Relaxed surfaces of Cr3CN2 (P4/mmm)

Miller indices refer to the conventional cell with roughly a = 3.8 Å, c = 3.8 Å. A slab's termination, or an adsorbate's site, needn't be the most stable one. Unless it was free, the lattice is the bulk crystal's, which may come from another functional.

A (102) slab (14 C, 42 Cr and 28 N atoms, net moment 8.7 μB), relaxed in r2SCAN with the first 30 atoms held:
84
Lattice="7.889 0 0 3.9445 8.7396 0 0 0 26.1624" pbc="T T F"
Cr 1.972 3.722 11.384
N 3.944 3.722 11.384
Cr 5.917 3.722 11.384
N 7.889 3.722 11.384
Cr 3.944 8.092 11.384
Cr 7.889 8.092 11.384
Cr 1.972 1.133 12.232
C 3.944 1.133 12.232
Cr 5.917 1.133 12.232
C 7.889 1.133 12.232
N 5.917 5.503 12.232
N 9.861 5.503 12.232
Cr 3.944 2.913 13.081
Cr 7.889 2.913 13.081
N 3.944 7.283 13.081
Cr 5.917 7.283 13.081
N 7.889 7.283 13.081
Cr 9.861 7.283 13.081
N 1.972 0.323 13.93
N 5.917 0.323 13.93
C 3.944 4.693 13.93
Cr 5.917 4.693 13.93
C 7.889 4.693 13.93
Cr 9.861 4.693 13.93
Cr 1.972 2.104 14.779
N 3.944 2.104 14.779
Cr 5.917 2.104 14.779
N 7.889 2.104 14.779
Cr 3.944 6.474 14.779
Cr 7.889 6.474 14.779
N 8.296 6.899 6.837
Cr 9.758 7.996 7.085
C 5.956 1.07 7.684
N 2.028 0.775 7.846
Cr 3.967 1.241 7.926
Cr 7.962 1.077 8.029
Cr 7.057 7.611 8.131
Cr 8.911 5.894 8.231
C 7.921 2.889 8.417
C 3.945 3.004 8.415
N 10.17 7.108 8.63
Cr 2.034 2.761 8.821
Cr 5.93 2.667 8.864
N 3.882 0.054 9.445
N 9.831 4.582 9.53
Cr 5.933 0.109 9.599
N 7.922 0.187 9.597
N 5.907 4.508 9.593
C 7.722 6.299 9.622
Cr 7.761 4.245 9.71
Cr 1.897 0.332 9.771
Cr 3.982 4.462 9.76
N 5.895 1.912 10.417
C 4.03 6.356 10.395
N 1.99 1.972 10.492
Cr 5.901 6.194 10.514
Cr 10.041 6.259 10.5
Cr 9.961 8.29 15.563
Cr 5.865 8.366 15.629
N 5.944 3.78 15.739
N 1.921 3.874 15.762
C 4.01 8.198 15.76
C 8.028 8.341 16.243
Cr 7.963 1.284 16.326
Cr 3.768 1.459 16.365
Cr 5.932 5.596 16.435
N 3.949 5.586 16.54
Cr 9.84 5.685 16.532
N 1.91 1.294 16.588
N 7.855 5.837 16.737
Cr 2.005 3.14 17.324
Cr 5.856 3.145 17.35
N 10.244 7.493 17.402
C 3.953 2.827 17.659
Cr 7.403 7.367 17.779
Cr 5.459 0.377 17.939
N 6.966 1.6 18.038
C 7.799 2.623 18.023
Cr 3.958 4.701 18.009
Cr 7.868 4.594 18.258
N 5.853 4.789 18.282
C 9.9 4.795 18.445
Cr 9.773 6.702 18.913
N 8.481 8.061 19.138

A (102) slab (7 C, 21 Cr and 14 N atoms, net moment 6 μB), relaxed in r2SCAN with the first 18 atoms held:
42
Lattice="3.9445 0 0 0 8.7396 0 0 0 25.3137" pbc="T T F"
Cr 0 4.208 10.535
N 0 8.578 10.535
Cr 1.972 8.578 10.535
C 0 2.428 11.384
Cr 1.972 2.428 11.384
N 1.972 6.798 11.384
Cr 0 0.648 12.232
N 0 5.017 12.232
Cr 1.972 5.017 12.232
N 1.972 3.237 13.081
C 0 7.607 13.081
Cr 1.972 7.607 13.081
N 0 1.457 13.93
Cr 1.972 1.457 13.93
Cr 0 5.827 13.93
C 0 4.046 14.779
Cr 1.972 4.046 14.779
N 1.972 8.416 14.779
N 0 6.904 6.992
Cr 1.972 6.754 7.185
Cr 0 2.421 7.285
C 0 0.582 7.59
N 1.972 5.099 7.857
Cr 1.972 0.845 8.13
N 0 3.39 8.744
Cr 1.972 3.59 8.685
Cr 0 7.77 8.857
N 1.972 1.628 9.603
C 0 5.997 9.65
Cr 1.972 6.037 9.732
N 0 6.644 15.619
Cr 1.972 6.664 15.588
Cr 0 2.273 15.705
Cr 1.972 0.479 16.473
N 1.972 4.891 16.583
C 0 0.461 16.652
N 0 3.029 17.234
Cr 0 7.403 17.193
Cr 1.972 2.88 17.39
Cr 1.972 5.789 18.061
N 1.972 1.521 18.221
C 0 6.156 18.515

A (001) slab (6 C, 18 Cr and 12 N atoms, net moment 2.8 μB), relaxed in r2SCAN:
36
Lattice="5.5783 0 0 0 5.5783 0 0 0 25.5632" pbc="T T F"
Cr 3.651 0 7.153
N 2.685 1.538 7.764
N 2.685 4.04 7.764
C 2.52 2.789 8.207
C 5.31 0 8.444
Cr 1.12 1.364 9.04
Cr 1.12 4.214 9.04
Cr 4.117 1.459 9.171
Cr 4.117 4.119 9.171
N 1.227 1.383 10.744
N 1.227 4.195 10.744
N 4.026 1.405 10.875
N 4.026 4.173 10.875
Cr 2.611 0 10.966
Cr 5.452 2.789 11.002
C 5.418 0 12.791
Cr 1.234 1.397 12.759
Cr 4.023 1.392 12.804
C 2.629 2.789 12.772
Cr 1.234 4.181 12.759
Cr 4.023 4.186 12.804
Cr 2.663 0 14.561
Cr 5.4 2.789 14.597
N 1.236 1.384 14.689
N 1.236 4.194 14.689
N 4.016 1.406 14.82
N 4.016 4.172 14.82
Cr 1.328 1.33 16.392
Cr 1.328 4.248 16.392
Cr 3.909 1.425 16.524
Cr 3.909 4.153 16.524
C 2.521 2.789 17.119
C 5.309 0 17.356
N 5.474 1.251 17.799
N 5.474 4.327 17.799
Cr 0.862 2.789 18.41
